Relaxed structures: F-43m CdTe(100) on P213 OsSi(100)

2 cells of CdTe(100) on 2 of OsSi(100), with [001] along [011]; the film is strained by +2.8% and +2.8% in the plane and −4.0% along its normal. The learned potential PET-MAD placed the film on the substrate, for up to three pairs of terminations. DFT then relaxed up to 6 Å on each side of the interface, with the rest of the substrate held and the rest of the film rigid, and the same atoms of each slab alone.

The interface (14 Cd, 40 Os, 40 Si and 14 Te atoms), relaxed in r2SCAN+rVV10:
108
Lattice="4.7442 4.7442 0 -4.7442 4.7442 0 0 0 57.6" pbc="T T F"
Os 0.487 1.967 7.11
Si -1.836 2.826 7.074
Os 0.487 6.711 7.11
Si -1.836 7.57 7.074
Si 0.393 4.318 7.723
Si 0.393 9.062 7.723
Os -1.873 5.223 7.957
Os 2.871 5.223 7.957
Si -0.449 1.938 9.34
Os -2.906 2.956 9.286
Os 1.838 2.956 9.286
Si -0.449 6.682 9.34
Si -2.76 5.181 10.17
Si 1.984 5.181 10.17
Os -0.573 4.16 10.345
Os -0.573 8.905 10.345
Os 0.574 1.776 11.542
Os 0.574 6.52 11.542
Si -1.963 2.781 11.707
Si 2.781 2.781 11.707
Si -4.335 4.335 12.525
Si 0.409 4.335 12.525
Os -1.778 5.338 12.71
Os 2.966 5.338 12.71
Os -2.966 2.966 13.894
Os 1.778 2.966 13.894
Si -0.409 1.963 14.079
Si -0.409 6.707 14.079
Si -2.781 5.153 14.897
Si 1.963 5.153 14.897
Os -0.594 4.15 15.082
Os 4.15 4.15 15.082
Os 0.594 1.778 16.266
Os 0.594 6.522 16.266
Si -1.963 2.781 16.451
Si 2.781 2.781 16.451
Si -4.335 4.335 17.269
Si 0.409 4.335 17.269
Os -1.778 5.338 17.454
Os 2.966 5.338 17.454
Os -2.966 2.966 18.639
Os 1.778 2.966 18.639
Si -0.409 1.963 18.824
Si -0.409 6.707 18.824
Si -2.781 5.153 19.641
Si 1.963 5.153 19.641
Os -0.594 4.15 19.826
Os 4.15 4.15 19.826
Os 0.594 1.778 21.011
Os 0.594 6.522 21.011
Si -1.963 2.781 21.196
Si 2.781 2.781 21.196
Si -4.335 4.335 22.013
Si 0.409 4.335 22.013
Os -1.778 5.338 22.198
Os 2.966 5.338 22.198
Os -2.966 2.966 23.383
Os 1.778 2.966 23.383
Si -0.409 1.963 23.568
Si -0.409 6.707 23.568
Si -2.786 5.153 24.401
Si 1.947 5.15 24.398
Os -0.579 4.158 24.565
Os -0.581 8.896 24.554
Os 0.563 1.777 25.739
Os 0.567 6.531 25.745
Si -1.982 2.811 25.933
Si 2.736 2.829 25.934
Si -4.312 4.335 26.814
Si 0.414 4.345 26.83
Os -1.827 5.349 26.848
Os 2.909 5.32 26.813
Os 1.802 2.869 28.125
Os 1.858 7.601 28.123
Si -0.448 1.929 28.441
Si -0.41 6.698 28.376
Os 4.209 4.346 29.095
Si -2.92 5.194 29.069
Si 1.869 5.207 29.076
Os -0.532 4.365 29.165
Cd -0.751 6.038 31.265
Te -0.423 3.154 31.652
Te -0.456 8.685 31.76
Cd -2.722 3.775 33.194
Cd 1.821 3.826 33.219
Te -2.803 6.147 34.781
Te 1.904 6.163 34.806
Cd -0.451 1.377 36.352
Cd -0.451 6.121 36.352
Te -0.451 3.749 37.92
Te -0.451 8.493 37.92
Cd -2.823 3.749 39.487
Cd 1.921 3.749 39.487
Te -2.823 6.121 41.054
Te 1.921 6.121 41.054
Cd -0.451 1.377 42.621
Cd -0.451 6.121 42.621
Te -0.451 3.749 44.188
Te -0.451 8.493 44.188
Cd -2.823 3.749 45.756
Cd 1.921 3.749 45.756
Te -2.823 6.109 47.321
Te 1.921 6.133 47.321
Cd -0.451 1.375 48.902
Cd -0.452 6.13 48.905
Te -0.177 3.75 50.514
Cd -2.813 3.756 50.51
Te -0.706 8.498 50.529

The strained slab of F-43m CdTe(100) alone (14 Cd and 14 Te atoms), relaxed in r2SCAN+rVV10:
28
Lattice="4.7442 4.7442 0 -4.7442 4.7442 0 0 0 32" pbc="T T F"
Te -0.445 3.498 6.526
Cd -0.448 6.136 6.54
Te -0.447 8.772 6.537
Cd -2.813 3.756 8.145
Cd 1.923 3.757 8.148
Te -2.806 6.128 9.735
Te 1.911 6.13 9.736
Cd -0.447 1.384 11.298
Cd -0.447 6.128 11.298
Te -0.447 3.756 12.865
Te -0.447 8.5 12.865
Cd -2.819 3.756 14.433
Cd 1.925 3.756 14.433
Te -2.819 6.128 16
Te 1.925 6.128 16
Cd -0.447 1.384 17.567
Cd -0.447 6.128 17.567
Te -0.447 3.756 19.134
Te -0.447 8.5 19.134
Cd -2.819 3.756 20.701
Cd 1.925 3.756 20.701
Te -2.819 6.115 22.266
Te 1.925 6.14 22.267
Cd -0.447 1.382 23.848
Cd -0.448 6.136 23.851
Cd -2.809 3.762 25.456
Te -0.174 3.756 25.46
Te -0.703 8.504 25.474

The interface (14 Cd, 40 Os, 40 Si and 14 Te atoms), relaxed in r2SCAN+rVV10:
108
Lattice="4.7442 4.7442 0 -4.7442 4.7442 0 0 0 60.48" pbc="T T F"
Os 0.487 1.967 7.604
Si -1.836 2.826 7.568
Os 0.487 6.711 7.604
Si -1.836 7.57 7.568
Si 0.393 4.318 8.218
Si 0.393 9.062 8.218
Os -1.873 5.223 8.451
Os 2.871 5.223 8.451
Si -0.449 1.938 9.834
Os -2.906 2.956 9.78
Os 1.838 2.956 9.78
Si -0.449 6.682 9.834
Si -2.76 5.181 10.664
Si 1.984 5.181 10.664
Os -0.573 4.16 10.839
Os -0.573 8.905 10.839
Os 0.574 1.776 12.036
Os 0.574 6.52 12.036
Si -1.963 2.781 12.202
Si 2.781 2.781 12.202
Si -4.335 4.335 13.019
Si 0.409 4.335 13.019
Os -1.778 5.338 13.204
Os 2.966 5.338 13.204
Os -2.966 2.966 14.389
Os 1.778 2.966 14.389
Si -0.409 1.963 14.574
Si -0.409 6.707 14.574
Si -2.781 5.153 15.391
Si 1.963 5.153 15.391
Os -0.594 4.15 15.576
Os 4.15 4.15 15.576
Os 0.594 1.778 16.761
Os 0.594 6.522 16.761
Si -1.963 2.781 16.946
Si 2.781 2.781 16.946
Si -4.335 4.335 17.763
Si 0.409 4.335 17.763
Os -1.778 5.338 17.948
Os 2.966 5.338 17.948
Os -2.966 2.966 19.133
Os 1.778 2.966 19.133
Si -0.409 1.963 19.318
Si -0.409 6.707 19.318
Si -2.781 5.153 20.136
Si 1.963 5.153 20.136
Os -0.594 4.15 20.321
Os 4.15 4.15 20.321
Os 0.594 1.778 21.505
Os 0.594 6.522 21.505
Si -1.963 2.781 21.69
Si 2.781 2.781 21.69
Si -4.335 4.335 22.508
Si 0.409 4.335 22.508
Os -1.778 5.338 22.693
Os 2.966 5.338 22.693
Os -2.966 2.966 23.877
Os 1.778 2.966 23.877
Si -0.409 1.963 24.062
Si -0.409 6.707 24.062
Si 1.964 5.144 24.894
Si -2.788 5.156 24.895
Os -0.583 4.161 25.059
Os -0.578 8.886 25.053
Os 0.548 1.788 26.232
Os 0.589 6.524 26.245
Si -1.941 2.776 26.421
Si 2.708 2.861 26.449
Si -4.328 4.328 27.285
Si 0.346 4.336 27.343
Os -1.861 5.39 27.327
Os 2.939 5.309 27.363
Os -2.827 2.858 28.608
Os 1.721 2.892 28.667
Si -0.251 6.66 28.678
Si -0.538 1.965 29.174
Si -3.048 5.146 29.456
Os 4.148 4.213 29.618
Si 1.842 5.231 29.626
Os -0.576 4.525 29.735
Te -1.6 6.849 31.046
Cd 0.22 3.992 32.219
Cd -4.323 4.445 32.156
Te 0.853 6.656 33.683
Te 0.783 1.857 33.97
Cd -1.668 1.921 35.418
Cd -1.414 6.671 35.371
Te -1.596 4.293 36.95
Te 3.149 4.293 36.95
Cd -3.968 4.293 38.517
Cd 0.777 4.293 38.517
Te 0.777 1.921 40.084
Te 0.777 6.665 40.084
Cd -1.595 1.921 41.651
Cd -1.595 6.665 41.651
Te -1.596 4.293 43.219
Te 3.149 4.293 43.219
Cd -3.968 4.293 44.786
Cd 0.777 4.293 44.786
Te 0.777 1.921 46.353
Te 0.777 6.665 46.353
Cd -1.571 1.924 47.903
Cd -1.621 6.672 47.906
Te -1.585 4.296 49.489
Te 3.156 4.297 49.493
Cd 0.785 4.939 50.925
Cd 0.792 8.412 50.922
Te 0.747 6.676 52.974

The strained slab of F-43m CdTe(100) alone (14 Cd and 14 Te atoms), relaxed in r2SCAN+rVV10:
28
Lattice="4.7442 4.7442 0 -4.7442 4.7442 0 0 0 35.84" pbc="T T F"
Te -1.572 4.297 6.599
Cd -3.313 4.326 8.629
Cd 0.167 4.328 8.631
Te 0.797 1.95 10.079
Te 0.795 6.697 10.081
Cd -1.576 1.923 11.658
Cd -1.578 6.712 11.66
Te -1.581 4.318 13.219
Te 3.163 4.318 13.219
Cd -3.953 4.318 14.786
Cd 0.791 4.318 14.786
Te 0.791 1.946 16.353
Te 0.791 6.69 16.353
Cd -1.581 1.946 17.92
Cd -1.581 6.69 17.92
Te -1.581 4.318 19.487
Te 3.163 4.318 19.487
Cd -3.953 4.318 21.055
Cd 0.791 4.318 21.055
Te 0.791 1.946 22.622
Te 0.791 6.69 22.622
Cd -1.556 1.949 24.172
Cd -1.607 6.697 24.175
Te -1.57 4.321 25.758
Te 3.17 4.322 25.762
Cd 0.799 4.964 27.194
Cd 0.806 8.437 27.191
Te 0.762 6.701 29.242
